Relaxed crystal structures

Cu2GeTeS2 (Imm2), relaxed in HSE06:
{"group": "Imm2", "cell": {"a": 3.96, "b": 11.488, "c": 5.606}, "sites": [["Cu", "4d", 0, 0.3153, 0], ["Ge", "2a", 0, 0, 0.0869], ["Te", "2b", 0, 0.5, 0.2827], ["S", "4d", 0, 0.1676, 0.2846]]}

Cu2GeTeS2 (Cm), relaxed in HSE06:
{"group": "Cm", "cell": {"a": 13.03, "b": 3.91, "c": 5.54, "beta": 115.58}, "sites": [["Cu", "2a", 0.35, 0, 0.35], ["Cu", "2a", 0.6653, 0, 0.5793], ["Ge", "2a", 0.9923, 0, 0.9465], ["Te", "2a", 0.1749, 0, 0.8878], ["S", "2a", 0.4955, 0, 0.1994], ["S", "2a", 0.839, 0, 0.5575]]}

Cu2GeTeS2 (Cc), relaxed in HSE06:
{"group": "Cc", "cell": {"a": 6.717, "b": 11.747, "c": 6.813, "beta": 108.49}, "sites": [["Cu", "4a", 0.385, 0.2681, 0.643], ["Cu", "4a", 0.45, 0.4176, 0.1446], ["Ge", "4a", 0.378, 0.0977, 0.0996], ["Te", "4a", 0.035, 0.4104, 0.0036], ["S", "4a", 0.031, 0.0844, 0.0033], ["S", "4a", 0.0228, 0.2512, 0.5013]]}
